Relaxed surfaces of PtGaCu6 (Fm-3m)

Miller indices refer to the conventional cell with roughly a = 7.3 Å. A slab's termination, or an adsorbate's site, needn't be the most stable one. Unless it was free, the lattice is the bulk crystal's, which may come from another functional.

A (111) slab (12 Cu, 2 Ga and 2 Pt atoms), relaxed in RPBE with the first 8 atoms held:
16
Lattice="5.3183 0 0 -2.6591 4.6058 0 0 0 20.7335" pbc="T T F"
Ga 2.659 1.535 5.684
Cu 0 1.502 5.894
Cu -1.359 3.855 5.894
Cu 1.359 3.855 5.894
Cu 1.33 0.768 8.031
Cu 3.989 0.768 8.031
Pt 0 3.071 8.031
Cu 2.659 3.071 8.031
Ga 0 0 10.233
Cu -1.318 2.309 10.186
Cu 1.318 2.309 10.186
Cu 0 4.593 10.186
Pt 2.659 1.535 12.288
Cu 0 1.546 12.366
Cu -1.321 3.833 12.366
Cu 1.321 3.833 12.366

A (111) slab with H added as an adsorbate (12 Cu, 2 Ga, 1 H and 2 Pt atoms), relaxed in RPBE with the first 8 atoms held:
17
Lattice="5.3183 0 0 -2.6591 4.6058 0 0 0 20.7335" pbc="T T F"
Cu 0 1.542 5.869
Pt 2.659 1.535 5.925
Cu -1.323 3.835 5.869
Cu 1.323 3.835 5.869
Ga 0 0 8.031
Cu 2.659 0 8.031
Cu -1.33 2.303 8.031
Cu 1.33 2.303 8.031
Cu 1.33 0.768 10.153
Cu 3.988 0.768 10.153
Pt 0 3.071 10.236
Cu 2.659 3.07 10.153
Cu 0 1.51 12.361
Ga 2.659 1.535 12.394
Cu -1.352 3.851 12.361
Cu 1.352 3.851 12.361
H 0 0 13.23

A (111) slab with H added as an adsorbate (12 Cu, 2 Ga, 1 H and 2 Pt atoms), relaxed in RPBE with the first 8 atoms held:
17
Lattice="5.3183 0 0 -2.6591 4.6058 0 0 0 20.7335" pbc="T T F"
Ga 2.659 1.535 5.684
Cu 0 1.502 5.894
Cu -1.359 3.855 5.894
Cu 1.359 3.855 5.894
Cu 1.33 0.768 8.031
Cu 3.989 0.768 8.031
Pt 0 3.071 8.031
Cu 2.659 3.071 8.031
Cu 2.666 0.004 10.164
Cu -1.302 2.319 10.217
Cu 1.336 2.307 10.164
Ga 2.648 4.6 10.197
Pt 2.647 1.528 12.332
Cu 1.294 3.818 12.32
Cu -0.042 1.535 12.363
Cu -1.351 3.802 12.363
H 1.39 0.803 13.27

A (111) slab with H added as an adsorbate (12 Cu, 2 Ga, 1 H and 2 Pt atoms), relaxed in RPBE with the first 8 atoms held:
17
Lattice="5.3183 0 0 -2.6591 4.6058 0 0 0 20.7335" pbc="T T F"
Ga 2.659 1.535 5.684
Cu 0 1.502 5.894
Cu -1.359 3.855 5.894
Cu 1.359 3.855 5.894
Cu 1.33 0.768 8.031
Cu 3.989 0.768 8.031
Pt 0 3.071 8.031
Cu 2.659 3.071 8.031
Ga 0 0 10.247
Cu 2.659 0.003 10.177
Cu 1.332 2.301 10.177
Cu 3.986 2.301 10.177
Pt 2.659 1.535 12.349
Cu 0 1.541 12.39
Cu -1.325 3.835 12.39
Cu 1.325 3.835 12.39
H 2.659 1.535 13.943
